Relaxed structures: Si0.34375Ge0.53125Sn0.125/Si0.5625Ge0.4375 on Si0.5625Ge0.4375(001)

Each layer is strained to the substrate's lattice, and an alloy is one quasirandom cell.

Bulk Si0.34375Ge0.53125Sn0.125, strained in its (001) plane (17 Ge, 11 Si and 4 Sn atoms), relaxed in r2SCAN+rVV10:
32
Lattice="7.8164 0 0 0 7.8164 0 0 0 11.5886" pbc="T T T"
Ge 7.785 3.949 0.675
Si 3.935 3.956 0.723
Ge 3.95 7.779 0.748
Si 7.77 7.784 0.691
Ge 1.953 4.02 2.063
Ge 1.904 7.705 2.092
Ge 5.862 3.936 2.15
Ge 5.908 7.792 2.166
Ge 5.898 1.949 3.578
Sn 1.931 1.972 3.601
Si 1.896 5.84 3.595
Ge 5.909 5.868 3.597
Ge 3.9 5.814 4.92
Si 7.802 5.842 5.035
Ge 4.017 2.011 5.065
Ge 7.721 1.949 5.175
Si 7.684 3.962 6.436
Ge 4.058 3.959 6.458
Ge 7.78 7.735 6.556
Sn 3.917 7.772 6.584
Sn 1.929 4.015 7.885
Si 5.913 3.944 7.96
Si 1.842 7.685 8.021
Si 5.95 7.798 8.081
Ge 5.92 1.983 9.418
Ge 5.911 5.846 9.421
Sn 1.918 1.872 9.519
Si 1.908 5.933 9.527
Ge 3.921 5.854 10.843
Si 7.802 5.889 10.871
Si 7.712 1.936 10.994
Ge 4.021 1.978 10.971

A superlattice of the two layers (47 Ge, 44 Si and 5 Sn atoms), relaxed in r2SCAN:
96
Lattice="7.8164 0 0 0 7.8164 0 0 0 33.9237" pbc="T T T"
Ge 7.797 3.926 0.632
Si 3.919 3.909 0.711
Si 0.005 7.793 0.679
Ge 3.897 7.809 0.726
Ge 5.868 3.9 2.116
Ge 1.944 4.017 2.055
Ge 1.905 7.7 2.126
Ge 5.904 7.815 2.104
Ge 5.91 5.869 3.535
Ge 5.903 1.936 3.573
Sn 1.927 1.979 3.609
Si 1.899 5.827 3.601
Ge 3.917 5.812 4.904
Si 7.789 5.84 5.015
Ge 4.02 2.008 5.063
Ge 7.718 1.946 5.178
Si 7.677 3.965 6.428
Ge 4.064 3.96 6.454
Ge 7.776 7.728 6.553
Sn 3.916 7.767 6.586
Sn 1.925 4.017 7.88
Si 5.915 3.944 7.959
Si 1.837 7.682 8.027
Si 5.952 7.797 8.087
Ge 5.924 1.989 9.422
Ge 5.916 5.84 9.422
Sn 1.91 1.875 9.53
Si 1.901 5.929 9.535
Ge 3.925 5.854 10.837
Si 7.795 5.883 10.89
Si 7.704 1.947 11.019
Ge 4.025 1.984 10.974
Si 3.936 3.966 12.315
Ge 7.783 3.955 12.317
Ge 3.969 7.777 12.329
Si 7.75 7.784 12.29
Ge 1.912 7.707 13.635
Ge 1.98 4.03 13.686
Ge 5.832 3.951 13.783
Ge 5.9 7.784 13.798
Sn 1.96 1.941 15.169
Ge 5.862 1.959 15.203
Si 1.925 5.888 15.178
Ge 5.889 5.866 15.267
Si 0.04 5.886 16.621
Ge 3.864 5.904 16.618
Ge 3.987 1.92 16.727
Ge 7.743 1.938 16.715
Si 7.808 7.774 18.049
Ge 3.892 3.938 18.076
Ge 0.018 3.959 18.06
Si 3.921 7.791 18.093
Si 1.945 7.792 19.395
Si 5.875 7.783 19.43
Si 1.95 3.932 19.461
Ge 5.869 3.938 19.503
Ge 1.949 1.935 20.798
Si 5.87 1.904 20.81
Si 1.932 5.88 20.787
Si 5.886 5.911 20.845
Si 3.93 1.912 22.17
Si 7.797 1.915 22.178
Si 0.011 5.902 22.168
Ge 3.9 5.903 22.179
Ge 3.918 3.876 23.55
Ge 7.81 3.912 23.518
Si 0.023 7.814 23.548
Si 3.888 0.029 23.577
Ge 5.871 0.006 24.941
Si 1.948 7.804 24.913
Ge 1.945 3.922 24.968
Ge 5.874 3.902 25
Ge 1.922 1.906 26.343
Si 1.953 5.908 26.312
Si 5.864 5.881 26.34
Si 5.893 1.935 26.371
Ge 3.925 1.917 27.739
Si 7.8 1.911 27.743
Ge 0.002 5.907 27.716
Ge 3.906 5.902 27.712
Si 7.809 0.025 29.149
Ge 0.022 3.882 29.096
Ge 3.884 3.914 29.132
Si 3.913 7.812 29.155
Si 5.857 0.013 30.503
Si 1.94 3.924 30.513
Ge 5.874 3.894 30.541
Si 1.957 7.801 30.478
Si 1.928 5.87 31.843
Si 5.887 5.897 31.845
Ge 1.961 1.946 31.877
Si 5.854 1.916 31.923
Ge 3.921 5.84 33.208
Si 7.804 5.901 33.195
Si 7.809 1.912 33.253
Si 3.914 1.968 33.289
